Relaxed structures from a DFT study of the aqueous cleavage of the Si-Cl bond of Si(SiH3)3-Cl (a cluster model of silicon after a halogen's etch) by NH3; 3 further explicit waters

They can include metastable forms and fragments. Learned potentials proposed many of the starting structures.

The reactants' complex (1 Cl, 18 H, 1 N, 3 O and 4 Si atoms, singlet), relaxed in B3LYP-D4 in a continuum of water:
27
pbc="F F F"
Si 0.498 -2.542 -1.511
Si -0.703 -1.91 0.405
Si -2.174 -0.102 0.108
Si 0.538 -1.849 2.397
Cl -2.101 -3.537 0.736
N 0.938 1.46 -2.237
O 1.122 0.105 0.066
O 0.536 2.154 1.773
O -0.733 3.85 -0.01
H 0.286 -1.561 -2.605
H 1.951 -2.624 -1.215
H 0.039 -3.875 -1.985
H -1.598 0.974 -0.733
H -2.541 0.469 1.431
H -3.413 -0.602 -0.546
H 0.193 -3.018 3.248
H 1.997 -1.884 2.12
H 0.227 -0.61 3.157
H 1 2.47 -2.084
H 0.027 1.283 -2.666
H 1.646 1.22 -2.934
H 1.072 0.609 -0.824
H 2.05 -0.161 0.156
H -0.045 1.799 2.462
H 0.771 1.374 1.21
H -0.307 3.24 0.64
H -1.276 3.268 -0.561

An intermediate (1 Cl, 18 H, 1 N, 3 O and 4 Si atoms, singlet), relaxed in B3LYP-D4 in a continuum of water:
27
pbc="F F F"
Si -0.155 -1.117 -1.814
Si -1.066 -0.327 0.189
Si -3.254 0.493 0.138
Si -0.287 -1.224 2.203
Cl -2.318 -2.631 0.08
N 3.129 -1.31 0.077
O -0.192 1.318 0.304
O 2.313 1.196 0.614
O -0.83 2.896 -1.678
H -1.217 -1.326 -2.832
H 0.819 -0.137 -2.381
H 0.57 -2.397 -1.611
H -4.027 -0.008 1.304
H -3.943 0.077 -1.111
H -3.278 1.984 0.19
H 0.611 -0.271 2.917
H -1.424 -1.531 3.108
H 0.485 -2.469 1.957
H 3.243 -1.454 -0.929
H 2.499 -2.043 0.409
H 4.041 -1.494 0.502
H -0.395 1.974 -0.437
H 0.841 1.291 0.44
H 2.623 0.238 0.43
H 2.548 1.374 1.538
H -1.267 3.716 -1.397
H -0.069 3.186 -2.206

An intermediate (1 Cl, 18 H, 1 N, 3 O and 4 Si atoms, singlet), relaxed in B3LYP-D4 in a continuum of water:
27
pbc="F F F"
Si 0.42 -3.438 0.12
Si 0.285 -1.114 -0.138
Si -1.761 -0.38 -1.004
Si 1.609 0.073 1.385
Cl -1.286 -1.33 2.12
N 1.372 -0.836 -1.722
O -1.858 1.804 2.26
O -0.444 3.169 0.291
O 0.9 1.997 -1.813
H 1.033 -3.787 1.426
H -0.928 -4.055 0.034
H 1.265 -4.033 -0.956
H -2.283 0.827 -0.326
H -1.601 -0.063 -2.453
H -2.757 -1.475 -0.893
H 2.827 0.579 0.686
H 2.058 -0.851 2.456
H 0.918 1.23 1.993
H 2.353 -1.116 -1.609
H 1.355 0.184 -1.927
H 1.022 -1.324 -2.555
H -1.688 0.835 2.243
H -1.532 2.093 3.126
H -1.1 3.782 -0.073
H -0.935 2.649 0.972
H 0.359 2.199 -2.591
H 0.397 2.379 -1.053
